Relaxed structures from a DFT study of randomly placed P atoms on W sites in W (Im-3m); 3.0 per 100 lattice sites

They can include metastable forms, forms that only their symmetry keeps from distorting, and reference structures, such as a clean host or a free molecule. Many lattices were held, and may come from another functional. Learned potentials proposed many of the starting structures, and made any amorphous part.

A periodic cell (6 P and 194 W atoms), relaxed in PBEsol with the lattice free:
200
Lattice="-3.1311 -6.2701 -12.5461 3.1262 -12.5485 6.2784 -14.1208 -1.5775 4.7174" pbc="T T T"
W -4.699 -7.85 -10.976
W -6.277 -9.411 -9.405
W -3.143 -9.41 -9.402
W -6.27 -6.271 -9.402
W -3.126 -6.271 -9.414
W -7.853 -10.969 -7.851
W -1.573 -14.116 -7.837
W -4.721 -10.982 -7.83
W -1.565 -10.977 -7.848
W -14.097 -7.874 -7.847
W -10.992 -7.879 -7.833
W -7.853 -7.845 -7.837
W -4.715 -7.846 -7.835
W -1.571 -7.836 -7.835
W -4.703 -4.703 -7.838
W -6.272 -15.683 -6.267
W -3.142 -15.683 -6.267
W -12.563 -12.554 -6.266
W -9.413 -12.538 -6.263
W -3.135 -12.549 -6.266
W -15.684 -9.427 -6.266
W -12.555 -9.415 -6.259
W -9.412 -9.422 -6.261
W -6.29 -9.416 -6.26
W -3.138 -9.41 -6.267
W -12.544 -6.303 -6.271
W -9.431 -6.277 -6.28
W -6.283 -6.271 -6.268
W -3.139 -6.274 -6.267
W -6.291 -12.541 -6.25
W -4.711 -17.25 -4.694
W -1.567 -17.256 -4.699
W -7.845 -17.229 -4.702
W -14.115 -14.127 -4.686
W -10.979 -14.112 -4.701
W -7.845 -14.128 -4.693
W -4.717 -14.108 -4.701
W -1.562 -14.116 -4.696
W -14.115 -10.986 -4.693
W -10.99 -10.989 -4.69
P -7.857 -10.986 -4.696
W -4.706 -10.976 -4.694
W -1.578 -10.974 -4.703
W -14.117 -7.853 -4.694
W -10.97 -7.856 -4.699
W -7.846 -7.828 -4.699
W -4.711 -7.844 -4.701
W -1.562 -7.832 -4.69
W -7.84 -4.704 -4.699
W -4.705 -4.704 -4.698
W -1.559 -4.704 -4.701
W -9.391 -18.817 -3.142
W -6.298 -18.82 -3.137
W -12.54 -15.693 -3.122
W -9.418 -15.692 -3.128
W -6.284 -15.679 -3.116
W -3.147 -15.678 -3.128
W -0.004 -15.682 -3.132
W -12.547 -12.562 -3.116
W -9.405 -12.549 -3.127
W -6.295 -12.545 -3.129
W -3.139 -12.547 -3.129
W -0.006 -12.543 -3.133
W -12.551 -9.42 -3.133
W -9.402 -9.419 -3.133
W -6.287 -9.42 -3.142
W -3.135 -9.406 -3.129
W -0.004 -9.415 -3.137
W -15.68 -6.273 -3.135
W -12.547 -6.277 -3.126
W -9.419 -6.265 -3.137
W -6.281 -6.27 -3.117
W -3.147 -6.28 -3.129
W -6.272 -3.144 -3.133
W -3.143 -3.136 -3.132
W -14.113 -17.264 -1.557
W -10.965 -17.258 -1.556
W -4.72 -17.258 -1.568
W -7.859 -17.249 -1.553
W -14.117 -14.123 -1.555
W -10.964 -14.126 -1.557
W -4.715 -14.105 -1.561
W -1.583 -14.111 -1.556
W -14.117 -10.986 -1.556
W -10.977 -10.978 -1.564
W -4.717 -10.979 -1.577
W -1.575 -10.98 -1.557
W -7.845 -7.853 -1.554
W -4.719 -7.854 -1.563
W -14.115 -7.848 -1.564
W -10.971 -7.845 -1.57
W -1.577 -7.845 -1.557
W -14.11 -4.71 -1.556
W -10.969 -4.701 -1.551
W -7.85 -4.704 -1.555
W -4.712 -4.698 -1.554
W -1.586 -4.712 -1.564
W -1.557 -1.575 -1.567
W -7.849 -14.115 -1.548
W -7.841 -10.978 -1.545
W -12.536 -18.836 0.009
W -12.552 -15.696 0.017
P -9.411 -15.68 -0.003
W -6.28 -15.693 0.006
W -3.15 -15.687 0.009
W 0 -15.683 0.009
W -12.545 -12.556 0.012
W -9.418 -12.544 0.014
W -6.278 -12.545 0.025
W -3.157 -12.536 0.016
W 0 -12.547 -0.001
W -12.55 -9.406 0.016
W -9.426 -9.41 0.015
W -6.278 -9.412 0.021
W -3.155 -9.416 0.01
W -0.004 -9.412 0.003
W -12.542 -6.273 0.009
W -9.42 -6.278 0.017
W -6.293 -6.262 0.015
W -3.153 -6.271 0.011
W -0.002 -6.273 -0.001
W 0.004 -3.157 -0.005
W -9.4 -3.128 0.005
W -6.293 -3.116 0.015
W -3.139 -3.137 0.008
W -0.001 0.001 0.001
P -7.744 -1.461 1.486
W -10.972 -17.256 1.569
W -7.861 -17.251 1.574
W -10.975 -14.129 1.571
W -7.851 -14.122 1.572
W -4.713 -14.123 1.58
W -1.579 -14.11 1.573
W 1.569 -14.122 1.582
W -10.978 -10.983 1.581
W -7.858 -10.976 1.58
P -4.724 -11.001 1.575
W -1.567 -10.975 1.577
W 1.562 -10.984 1.57
W -14.112 -7.84 1.594
W -10.995 -7.844 1.585
W -7.84 -7.848 1.582
W -4.714 -7.831 1.575
W -1.577 -7.843 1.57
W -14.112 -4.727 1.588
W -10.986 -4.715 1.605
W -7.875 -4.699 1.6
W -4.721 -4.709 1.583
W -1.572 -4.709 1.566
W -4.691 -1.57 1.57
W -6.293 -15.69 3.146
W -12.547 -12.553 3.143
W -0.001 -12.553 3.144
W -6.282 -12.546 3.127
W -3.153 -12.541 3.137
W -9.43 -9.403 3.148
W -6.278 -9.422 3.143
W -3.156 -9.418 3.136
W 0 -9.412 3.14
W -9.406 -6.296 3.145
W -6.302 -6.267 3.143
W -3.148 -6.271 3.142
W -0.014 -6.279 3.147
W -12.564 -3.132 3.147
W -6.281 -3.115 3.12
W -12.552 -15.69 3.153
W -9.417 -15.688 3.163
W -9.416 -12.561 3.151
W -12.561 -9.435 3.151
P -12.542 -6.274 3.16
P -9.538 -3.294 3.252
W -10.981 -14.123 4.724
W -7.836 -14.115 4.72
W -4.717 -14.114 4.69
W -1.587 -14.109 4.708
W -10.981 -10.993 4.717
W -7.836 -10.988 4.716
W -4.712 -10.977 4.723
W -1.579 -10.975 4.706
W 1.567 -10.981 4.709
W -7.835 -7.856 4.722
W -10.997 -7.845 4.713
W -4.718 -7.833 4.711
W -1.591 -7.845 4.706
W -11.001 -4.73 4.701
W -7.861 -4.706 4.716
W -9.416 -15.698 6.295
W -9.406 -12.561 6.297
W -6.262 -12.562 6.295
W -3.151 -12.552 6.295
W -0.007 -12.546 6.274
W -12.555 -9.416 6.283
W -9.419 -9.42 6.28
W -6.288 -9.41 6.29
W -12.566 -6.291 6.303
W -10.985 -14.124 7.851
W -7.839 -14.143 7.872
W -10.976 -10.992 7.856
W -7.84 -10.994 7.853
W -9.404 -12.568 9.431

A periodic cell (6 P and 194 W atoms), relaxed in PBEsol with the lattice free:
200
Lattice="0.0096 -6.2745 -12.546 -12.5511 -6.2616 3.1396 -6.2831 12.5448 -6.2662" pbc="T T T"
W -7.83 4.711 -17.234
W -15.694 0.01 -15.662
W -12.55 0.01 -15.665
W -9.415 0.002 -15.671
W -6.271 -0.002 -15.674
W -3.145 -0.015 -15.662
W -12.551 3.138 -15.672
W -9.401 3.142 -15.668
W -6.269 3.123 -15.676
P -6.277 6.274 -15.647
W -17.256 -1.558 -14.098
W -14.11 -1.573 -14.108
W -10.984 -1.563 -14.11
W -7.849 -1.561 -14.104
P -4.73 -1.553 -14.121
W -17.27 1.567 -14.093
W -14.115 1.579 -14.1
W -10.978 1.571 -14.099
W -7.836 1.559 -14.095
W -4.698 1.57 -14.109
W -10.988 4.706 -14.097
W -7.835 4.712 -14.111
W -4.709 4.703 -14.108
W -9.414 -3.133 -12.553
W -3.13 -3.138 -12.554
W -3.142 -0.007 -12.552
W -12.536 -6.261 -12.541
W -15.692 -3.12 -12.537
W -12.54 -3.133 -12.53
W -6.265 -3.129 -12.549
W -15.67 0.002 -12.537
W -12.548 -0.004 -12.524
W -9.415 0.002 -12.528
W -6.266 -0.02 -12.55
W -15.694 3.134 -12.531
W -12.544 3.14 -12.528
W -9.403 3.145 -12.539
W -6.27 3.14 -12.549
W -9.408 6.271 -12.538
W -6.271 6.266 -12.519
W -6.275 9.397 -12.544
W -14.103 -7.834 -10.973
W -10.986 -7.839 -10.982
W -7.836 -7.838 -10.981
W -4.7 -7.839 -10.976
W -14.123 -4.703 -10.984
W -10.965 -4.692 -10.973
W -7.837 -4.692 -10.986
W -4.699 -4.694 -10.99
W -1.564 -4.703 -10.977
W -14.111 -1.562 -10.969
W -10.961 -1.563 -10.953
W -7.854 -1.573 -10.963
W -4.695 -1.571 -10.981
W -1.572 -1.566 -10.988
W -17.269 1.565 -10.977
W -14.111 1.572 -10.953
W -10.97 1.575 -10.96
W -7.834 1.568 -10.998
W -4.708 1.565 -10.982
W -14.117 4.709 -10.967
W -10.971 4.698 -10.953
W -7.839 4.689 -10.96
W -4.701 4.698 -10.951
W -7.85 7.835 -10.965
W -12.541 -9.408 -9.401
W -9.41 -9.403 -9.399
W -12.539 -6.255 -9.412
W -9.407 -6.275 -9.41
W -6.264 -6.264 -9.414
W -3.138 -6.272 -9.412
P -9.406 -3.152 -9.448
W -15.682 -3.116 -9.405
W -12.563 -3.121 -9.403
W -6.26 -3.138 -9.414
W -3.133 -3.144 -9.41
W -15.684 0.007 -9.41
W -12.521 0.011 -9.39
W -6.281 -0.013 -9.402
W -3.13 -0.002 -9.412
W -9.382 0.052 -9.381
W -15.698 3.137 -9.407
W -12.552 3.145 -9.388
W -9.399 3.113 -9.397
W -6.276 3.114 -9.402
W -12.544 6.269 -9.394
W -9.417 6.27 -9.391
W -6.289 6.26 -9.4
W -6.284 9.404 -9.403
W -7.843 -4.691 -7.851
W -7.864 -1.609 -7.855
W -4.704 -1.571 -7.851
P -7.696 1.452 -7.94
W -10.976 -7.83 -7.841
W -7.839 -7.837 -7.836
W -14.126 -4.704 -7.844
W -10.974 -4.685 -7.848
W -4.701 -4.709 -7.839
W -1.557 -4.713 -7.848
W -14.119 -1.553 -7.83
W -10.964 -1.557 -7.845
W -1.567 -1.566 -7.841
W -17.251 1.574 -7.823
W -14.118 1.569 -7.84
W -10.998 1.606 -7.798
W -4.694 1.567 -7.84
W -17.257 4.705 -7.828
W -14.125 4.705 -7.823
W -10.984 4.692 -7.804
W -7.864 4.711 -7.814
W -4.705 4.703 -7.831
W -10.989 7.842 -7.834
W -7.841 7.842 -7.829
W -4.723 7.84 -7.836
W -12.547 -9.383 -6.272
W -12.546 -6.261 -6.283
W -9.409 -6.26 -6.275
W -6.277 -6.263 -6.274
W -15.682 -3.132 -6.275
W -12.537 -3.124 -6.279
W -9.411 -3.129 -6.263
W -6.271 -3.136 -6.282
W -3.128 -3.138 -6.279
W -15.686 0.011 -6.258
W -12.548 0.021 -6.262
W -9.382 -0.007 -6.306
W -6.287 -0.002 -6.295
W -3.139 0.001 -6.273
W -15.681 3.139 -6.255
W -6.278 3.116 -6.297
W -3.143 3.138 -6.274
W -15.698 6.282 -6.263
W -12.556 6.277 -6.263
W -9.416 6.288 -6.258
W -6.291 6.268 -6.266
W -9.412 9.413 -6.259
W -6.282 9.411 -6.254
W -12.595 3.121 -6.246
P -9.502 3.275 -6.151
W -10.975 -7.824 -4.701
W -14.12 -4.685 -4.703
W -10.982 -4.69 -4.7
W -7.841 -4.698 -4.703
W -4.7 -4.705 -4.706
W -14.114 -1.564 -4.709
W -7.843 -1.554 -4.714
W -4.716 -1.558 -4.715
W -1.567 -1.569 -4.706
W -10.98 -1.535 -4.715
P -14.143 1.563 -4.651
W -10.935 1.598 -4.718
W -7.867 1.598 -4.694
W -4.717 1.584 -4.705
W -1.58 1.575 -4.699
W -17.256 4.707 -4.696
W -14.128 4.725 -4.685
W -10.995 4.696 -4.696
W -7.857 4.7 -4.693
W -4.719 4.706 -4.723
W -14.132 7.841 -4.691
W -10.988 7.848 -4.69
W -7.845 7.836 -4.685
W -4.704 7.825 -4.701
W -12.552 -6.262 -3.139
W -9.406 -6.27 -3.132
W -12.558 -3.122 -3.133
W -9.418 -3.122 -3.148
W -6.275 -3.128 -3.138
W -3.135 -3.136 -3.138
W -15.688 0.021 -3.143
W -12.553 0.024 -3.149
W -9.41 0.016 -3.14
W -6.285 0.011 -3.148
W -3.146 0 -3.141
W -15.699 3.146 -3.118
W -12.566 3.125 -3.145
W -9.416 3.144 -3.105
W -3.152 3.146 -3.132
W -6.276 3.154 -3.125
W -10.988 -4.693 -1.569
W -7.843 -4.694 -1.57
W -7.85 -1.557 -1.575
W -4.701 -1.562 -1.568
W -1.567 -1.57 -1.57
W -14.139 -1.547 -1.567
W -10.991 -1.548 -1.582
W -10.998 1.573 -1.574
W -7.837 1.58 -1.573
W -4.712 1.561 -1.569
W -1.58 1.575 -1.575
W -14.128 1.575 -1.545
W -12.553 -6.262 0.009
W -12.553 -3.12 -0.004
W -9.415 -3.129 0.001
W -6.273 -3.128 0
W -9.417 0.015 -0.001
W -6.283 0.005 -0.003
W -3.134 -0.002 0.005
W -0.003 0 -0.007
W -10.984 -4.692 1.568

A periodic cell (6 P and 194 W atoms), relaxed in PBEsol with the lattice free:
200
Lattice="-0.0041 12.547 6.2732 0.0027 6.2696 -12.5385 -15.6793 0.0027 0.0048" pbc="T T T"
W -14.113 7.84 -10.978
W -10.972 7.837 -10.973
W -7.831 7.832 -10.978
W -4.705 7.841 -10.972
W -1.564 7.849 -10.975
W -6.266 6.249 -9.396
W -12.534 6.267 -9.394
W -9.405 6.264 -9.396
W -3.138 6.28 -9.405
W -0.005 6.265 -9.408
W -15.674 9.407 -9.396
W -12.545 9.409 -9.399
W -9.401 9.407 -9.397
W -6.267 9.403 -9.4
W -3.134 9.396 -9.406
W -12.538 12.543 -9.396
W -9.402 12.544 -9.396
W -6.272 12.545 -9.392
W -1.58 4.686 -7.852
W -14.115 4.699 -7.829
W -10.963 4.691 -7.825
W -7.849 4.688 -7.82
W -4.69 4.692 -7.848
W -14.11 7.837 -7.833
W -10.974 7.841 -7.835
W -7.831 7.838 -7.834
W -4.705 7.839 -7.828
W -1.567 7.837 -7.833
W -14.116 10.988 -7.839
W -10.973 10.976 -7.824
W -7.834 10.974 -7.831
W -4.692 10.978 -7.844
W -1.571 10.984 -7.839
W -14.116 14.125 -7.839
W -10.971 14.117 -7.825
W -7.84 14.122 -7.828
W -4.698 14.112 -7.839
W -1.568 14.115 -7.825
W -12.555 3.143 -6.264
W -6.264 6.246 -6.267
W -12.542 6.264 -6.263
W -9.401 6.283 -6.262
W -3.134 6.257 -6.269
W -0.015 6.255 -6.272
W -12.541 9.411 -6.259
W -9.396 9.409 -6.251
W -6.266 9.406 -6.256
W -3.14 9.415 -6.261
W -0.003 9.403 -6.268
W -12.547 12.549 -6.262
W -9.396 12.542 -6.253
W -6.26 12.548 -6.265
W -0.005 12.548 -6.257
W -12.549 15.68 -6.263
W -6.263 15.678 -6.257
W -3.143 15.672 -6.265
W -0.005 15.686 -6.264
W -3.144 12.546 -6.249
W -9.4 15.675 -6.247
W -14.117 4.707 -4.697
W -10.974 4.697 -4.697
W -7.846 4.694 -4.713
W -4.692 4.693 -4.685
W -1.577 4.69 -4.688
W -14.111 7.837 -4.692
W -7.833 7.84 -4.693
W -4.702 7.831 -4.703
W -1.57 7.843 -4.692
W -10.974 7.851 -4.693
W -14.113 10.983 -4.692
W -10.977 10.98 -4.684
W -7.824 10.99 -4.679
W -4.711 10.976 -4.694
W -1.562 10.97 -4.702
W -14.105 14.113 -4.692
W -10.98 14.114 -4.69
W -7.83 14.101 -4.682
W -4.709 14.11 -4.669
W -1.573 14.12 -4.701
W -14.109 17.25 -4.698
W -10.975 17.247 -4.704
W -4.697 17.242 -4.688
W -1.579 17.244 -4.694
W -7.841 17.252 -4.701
W -15.671 3.135 -3.132
W -12.548 3.141 -3.137
W -9.403 3.147 -3.121
W -6.295 3.135 -3.144
P -3.152 3.149 -3.122
W -12.537 6.27 -3.134
W -9.408 6.272 -3.136
W -6.267 6.265 -3.142
W -3.139 6.277 -3.136
W -0.003 6.262 -3.142
W -15.674 9.412 -3.126
W -12.55 9.409 -3.125
W -9.396 9.418 -3.127
W -6.27 9.394 -3.123
W -3.147 9.418 -3.134
W -9.413 12.549 -3.119
W -3.126 12.531 -3.133
W -0.015 12.546 -3.121
W -12.536 12.553 -3.12
P -6.323 12.62 -3.07
W -15.672 15.681 -3.132
W -12.545 15.683 -3.12
W -9.399 15.676 -3.135
W -6.288 15.688 -3.128
P -3.149 15.664 -3.133
W -14.103 1.565 -1.576
W -10.98 1.566 -1.576
W -7.847 1.561 -1.576
W -4.701 1.579 -1.581
W -1.575 1.576 -1.579
W -14.113 4.715 -1.559
W -10.979 4.712 -1.559
W -7.839 4.712 -1.561
W -4.699 4.709 -1.569
W -1.576 4.708 -1.569
W -7.843 7.846 -1.557
W -4.698 7.846 -1.553
W -1.568 7.85 -1.573
W -10.971 7.852 -1.557
W -10.983 10.976 -1.563
W -7.831 10.996 -1.563
W -4.715 10.986 -1.566
W -1.571 10.969 -1.555
W -14.109 14.104 -1.553
W -4.714 14.107 -1.598
W -1.577 14.124 -1.578
W -14.115 7.849 -1.546
W -14.114 10.978 -1.544
W -10.961 14.12 -1.533
W -7.848 14.106 -1.549
P -9.345 15.616 -0.058
W -12.554 0.004 0.005
W -12.547 3.142 0.005
W -9.406 3.138 -0.006
W -6.262 3.138 -0.005
W -3.138 3.137 0.001
W -0.005 3.131 -0.01
W -12.545 6.274 0
W -9.4 6.278 0.006
W -6.267 6.275 -0.005
W -3.124 6.283 0.004
W -0.011 6.277 0.001
W -12.535 9.421 0.016
W -9.404 9.427 0.008
W -6.271 9.426 -0.002
W -3.138 9.414 0.008
W -0.019 9.402 0.009
W -12.538 12.544 0.025
W -9.419 12.506 0.022
W -6.268 12.564 0.02
W -3.153 12.561 -0.008
W -0.019 12.561 0.004
W -6.253 15.675 0.002
W -3.152 15.672 -0.002
W -0.011 15.676 0.002
W -7.873 14.125 1.55
W -14.122 4.713 1.567
W -10.975 4.713 1.572
W -7.834 4.702 1.568
W -4.696 4.715 1.573
W -1.567 4.697 1.572
W -10.981 7.845 1.577
W -4.713 7.847 1.574
P -1.562 7.831 1.55
W -14.099 7.851 1.576
W -7.835 7.853 1.577
W -14.134 10.98 1.573
P -10.991 10.973 1.581
W -7.835 10.981 1.58
W -4.711 10.976 1.571
W -1.571 10.994 1.566
W -14.108 14.111 1.57
W -4.698 14.127 1.585
W -1.584 14.116 1.578
W -10.964 14.156 1.557
W -3.127 6.286 3.128
W -0.007 6.285 3.125
W -12.537 9.421 3.136
W -9.414 9.416 3.138
W -6.275 9.415 3.144
W -3.132 9.416 3.136
W -0.02 9.399 3.122
W -12.538 12.544 3.125
W -9.429 12.546 3.122
W -3.145 12.541 3.135
W -6.272 12.558 3.129
W -0.011 12.555 3.14
W -14.12 10.977 4.694
W -10.98 10.984 4.714
W -7.843 10.983 4.703
W -4.707 10.969 4.702
W -1.571 10.973 4.697
W -9.404 12.547 6.276
W -6.265 12.547 6.27
W -3.139 12.543 6.269
W -0.018 12.544 6.266
